Relaxed crystal structures

Na4CdP2 (R-3m), relaxed in r2SCAN+rVV10:
{"group": "R-3m", "cell": {"a": 4.969, "c": 25.477}, "sites": [["Na", "6c", 0, 0, 0.2066], ["Na", "6c", 0, 0, 0.4058], ["Cd", "3a", 0, 0, 0], ["P", "6c", 0, 0, 0.0938]]}

CaCu4P2 (R-3m), relaxed in r2SCAN+rVV10:
{"group": "R-3m", "cell": {"a": 3.982, "c": 22.226}, "sites": [["Cu", "6c", 0, 0, 0.1444], ["Cu", "6c", 0, 0, 0.4315], ["Ca", "3a", 0, 0, 0], ["P", "6c", 0, 0, 0.2495]]}

Na4HgP2 (R-3m), relaxed in r2SCAN+rVV10:
{"group": "R-3m", "cell": {"a": 4.95, "c": 25.435}, "sites": [["Na", "6c", 0, 0, 0.2066], ["Na", "6c", 0, 0, 0.402], ["Hg", "3a", 0, 0, 0], ["P", "6c", 0, 0, 0.0937]]}

Li2SrCu2P2 (R-3m), relaxed in r2SCAN+rVV10:
{"group": "R-3m", "cell": {"a": 4.037, "c": 24.002}, "sites": [["Li", "6c", 0, 0, 0.1388], ["Cu", "6c", 0, 0, 0.428], ["Sr", "3a", 0, 0, 0], ["P", "6c", 0, 0, 0.2452]]}

Na4BaP2 (R-3m), relaxed in r2SCAN+rVV10:
{"group": "R-3m", "cell": {"a": 4.868, "c": 25.56}, "sites": [["Na", "6c", 0, 0, 0.1384], ["Na", "6c", 0, 0, 0.4191], ["Ba", "3a", 0, 0, 0], ["P", "6c", 0, 0, 0.2528]]}

Na4BaAsP (R3m), relaxed in r2SCAN+rVV10:
{"group": "R3m", "cell": {"a": 4.923, "c": 25.786}, "sites": [["Na", "3a", 0, 0, 0.1398], ["Na", "3a", 0, 0, 0.863], ["Na", "3a", 0, 0, 0.4197], ["Na", "3a", 0, 0, 0.5814], ["Ba", "3a", 0, 0, -0.0006], ["P", "3a", 0, 0, 0.2534], ["As", "3a", 0, 0, 0.7472]]}

K2Na2BaP2 (R-3m), relaxed in r2SCAN+rVV10:
{"group": "R-3m", "cell": {"a": 5.03, "c": 27.267}, "sites": [["K", "6c", 0, 0, 0.1348], ["Na", "6c", 0, 0, 0.3979], ["Ba", "3a", 0, 0, 0], ["P", "6c", 0, 0, 0.263]]}

KNa3BaP2 (R3m), relaxed in r2SCAN+rVV10:
{"group": "R3m", "cell": {"a": 4.95, "c": 26.709}, "sites": [["K", "3a", 0, 0, 0.1375], ["Na", "3a", 0, 0, 0.8673], ["Na", "3a", 0, 0, 0.4066], ["Na", "3a", 0, 0, 0.5907], ["Ba", "3a", 0, 0, 0.0002], ["P", "3a", 0, 0, 0.2586], ["P", "3a", 0, 0, 0.7416]]}

K2Na2SrP2 (R-3m), relaxed in r2SCAN+rVV10:
{"group": "R-3m", "cell": {"a": 4.957, "c": 26.702}, "sites": [["K", "6c", 0, 0, 0.1338], ["Na", "6c", 0, 0, 0.391], ["Sr", "3a", 0, 0, 0], ["P", "6c", 0, 0, 0.2665]]}

K4BaP2 (R-3m), relaxed in r2SCAN:
{"group": "R-3m", "cell": {"a": 5.474, "c": 26.817}, "sites": [["K", "6c", 0, 0, 0.1377], ["K", "6c", 0, 0, 0.3949], ["Ba", "3a", 0, 0, 0], ["P", "6c", 0, 0, 0.263]]}

Na4BaSbP (R3m), relaxed in r2SCAN:
{"group": "R3m", "cell": {"a": 5.098, "c": 26.593}, "sites": [["Na", "3a", 0, 0, 0.147], ["Na", "3a", 0, 0, 0.8698], ["Na", "3a", 0, 0, 0.4244], ["Na", "3a", 0, 0, 0.5861], ["Ba", "3a", 0, 0, 0.0014], ["P", "3a", 0, 0, 0.2581], ["Sb", "3a", 0, 0, 0.7513]]}

Rb2Na2BaP2 (R-3m), relaxed in r2SCAN+rVV10:
{"group": "R-3m", "cell": {"a": 5.083, "c": 28.33}, "sites": [["Rb", "6c", 0, 0, 0.1322], ["Na", "6c", 0, 0, 0.3906], ["Ba", "3a", 0, 0, 0], ["P", "6c", 0, 0, 0.2677]]}

Rb2Na2BaP2 (R-3m), relaxed in r2SCAN:
{"group": "R-3m", "cell": {"a": 5.092, "c": 28.987}, "sites": [["Rb", "6c", 0, 0, 0.1308], ["Na", "6c", 0, 0, 0.3909], ["Ba", "3a", 0, 0, 0], ["P", "6c", 0, 0, 0.2682]]}

Rb2Na2BaP2 (P21/m), relaxed in r2SCAN+rVV10:
{"group": "P2_1/m", "cell": {"a": 8.809, "b": 5.069, "c": 9.949, "beta": 107.18}, "sites": [["Ba", "2e", 0.2674, 0.25, 0.0016], ["Na", "2e", 0.1303, 0.75, 0.1501], ["Na", "2e", 0.651, 0.25, 0.1975], ["P", "2e", 0.9774, 0.25, 0.1917], ["P", "2e", 0.4866, 0.75, 0.2032], ["Rb", "2e", 0.8952, 0.75, 0.3921], ["Rb", "2e", 0.3697, 0.25, 0.398]]}

Rb2Na2BaP2 (R-3m), relaxed in r2SCAN+rVV10:
{"group": "R-3m", "cell": {"a": 4.981, "c": 32.633}, "sites": [["Rb", "6c", 0, 0, 0.1195], ["Na", "6c", 0, 0, 0.2786], ["Ba", "3a", 0, 0, 0], ["P", "6c", 0, 0, 0.392]]}
